Relaxed crystal structures

Rb16K7BaRh8Cl48 (Cm), relaxed in HSEsol:
{"group": "Cm", "cell": {"a": 24.5, "b": 14.077, "c": 15.016, "beta": 90.19}, "sites": [["Rb", "2a", 0, 0, 0], ["Rb", "2a", 0.0012, 0, 0.4845], ["Rb", "2a", 0.1665, 0, 0.6318], ["Rb", "2a", 0.1675, 0, 0.1305], ["Rb", "2a", 0.4991, 0, 0.9932], ["Rb", "2a", 0.5009, 0, 0.4875], ["Rb", "2a", 0.6635, 0, 0.6359], ["Rb", "2a", 0.6727, 0, 0.1194], ["Rb", "4b", 0.248, 0.2499, 0.9888], ["Rb", "4b", 0.2488, 0.2481, 0.4905], ["Rb", "4b", 0.416, 0.258, 0.1327], ["Rb", "4b", 0.4196, 0.2438, 0.6281], ["K", "2a", 0.332, 0, 0.3087], ["K", "2a", 0.3349, 0, 0.812], ["K", "2a", 0.8329, 0, 0.3048], ["K", "4b", 0.0817, 0.2475, 0.812], ["K", "4b", 0.0854, 0.2531, 0.3094], ["Ba", "2a", 0.8339, 0, 0.8142], ["Rh", "2a", 0.3331, 0, 0.0607], ["Rh", "2a", 0.3336, 0, 0.56], ["Rh", "2a", 0.8345, 0, 0.0556], ["Rh", "2a", 0.8338, 0, 0.5634], ["Rh", "4b", 0.0833, 0.2496, 0.0612], ["Rh", "4b", 0.0836, 0.2502, 0.5604], ["Cl", "2a", 0.2555, 0, 0.471], ["Cl", "2a", 0.2562, 0, 0.9684], ["Cl", "2a", 0.4099, 0, 0.1525], ["Cl", "2a", 0.4117, 0, 0.6492], ["Cl", "2a", 0.7425, 0, 0.9335], ["Cl", "2a", 0.7563, 0, 0.4748], ["Cl", "2a", 0.9124, 0, 0.6532], ["Cl", "2a", 0.9183, 0, 0.1641], ["Cl", "4b", 0.005, 0.2456, 0.9723], ["Cl", "4b", 0.0069, 0.2516, 0.468], ["Cl", "4b", 0.0438, 0.1331, 0.6488], ["Cl", "4b", 0.0441, 0.3658, 0.1511], ["Cl", "4b", 0.0446, 0.3664, 0.6508], ["Cl", "4b", 0.0473, 0.1332, 0.1543], ["Cl", "4b", 0.1194, 0.366, 0.9685], ["Cl", "4b", 0.1224, 0.1331, 0.9709], ["Cl", "4b", 0.1226, 0.1341, 0.4702], ["Cl", "4b", 0.1233, 0.3672, 0.472], ["Cl", "4b", 0.1604, 0.2489, 0.6526], ["Cl", "4b", 0.1615, 0.2535, 0.1499], ["Cl", "4b", 0.2938, 0.1167, 0.15], ["Cl", "4b", 0.2936, 0.3836, 0.1446], ["Cl", "4b", 0.2955, 0.3819, 0.6544], ["Cl", "4b", 0.2957, 0.1167, 0.6512], ["Cl", "4b", 0.3714, 0.1164, 0.4687], ["Cl", "4b", 0.3715, 0.3843, 0.4729], ["Cl", "4b", 0.3724, 0.117, 0.9715], ["Cl", "4b", 0.3737, 0.3805, 0.9634]]}

Rb16K7TlRh8Cl48 (P-3m1), relaxed in HSEsol:
{"group": "P-3m1", "cell": {"a": 14.042, "c": 15.111}, "sites": [["Rb", "2d", "1/3", "2/3", 0.18], ["Rb", "2d", "1/3", "2/3", 0.68], ["Rb", "6i", 0.1663, 0.8337, 0.3194], ["Rb", "6i", 0.1675, 0.8325, 0.8217], ["K", "1a", 0, 0, 0], ["K", "3e", 0.5, 0, 0], ["K", "3f", 0.5, 0, 0.5], ["Tl", "1b", 0, 0, 0.5], ["Rh", "2c", 0, 0, 0.2471], ["Rh", "6i", 0.4999, 0.5001, 0.7502], ["Cl", "6i", 0.078, 0.922, 0.1576], ["Cl", "6i", 0.078, 0.922, 0.6634], ["Cl", "6i", 0.4223, 0.5777, 0.3401], ["Cl", "6i", 0.4222, 0.5778, 0.8405], ["Cl", "12j", 0.0777, 0.4222, 0.1595], ["Cl", "12j", 0.0779, 0.4223, 0.6601]]}

Rb16K7NaRh8Cl48 (P-3m1), relaxed in HSEsol:
{"group": "P-3m1", "cell": {"a": 14.046, "c": 14.857}, "sites": [["Rb", "2d", "1/3", "2/3", 0.1783], ["Rb", "2d", "1/3", "2/3", 0.6775], ["Rb", "6i", 0.1647, 0.8353, 0.8169], ["Rb", "6i", 0.1674, 0.8326, 0.3271], ["K", "1a", 0, 0, 0], ["K", "3e", 0.5, 0, 0], ["K", "3f", 0.5, 0, 0.5], ["Na", "1b", 0, 0, 0.5], ["Rh", "2c", 0, 0, 0.2608], ["Rh", "6i", 0.4999, 0.5001, 0.2508], ["Cl", "6i", 0.0773, 0.9227, 0.1677], ["Cl", "6i", 0.0769, 0.9231, 0.6457], ["Cl", "6i", 0.4216, 0.5784, 0.3416], ["Cl", "6i", 0.4221, 0.5779, 0.8399], ["Cl", "12j", 0.0783, 0.4217, 0.1603], ["Cl", "12j", 0.0779, 0.4217, 0.6582]]}
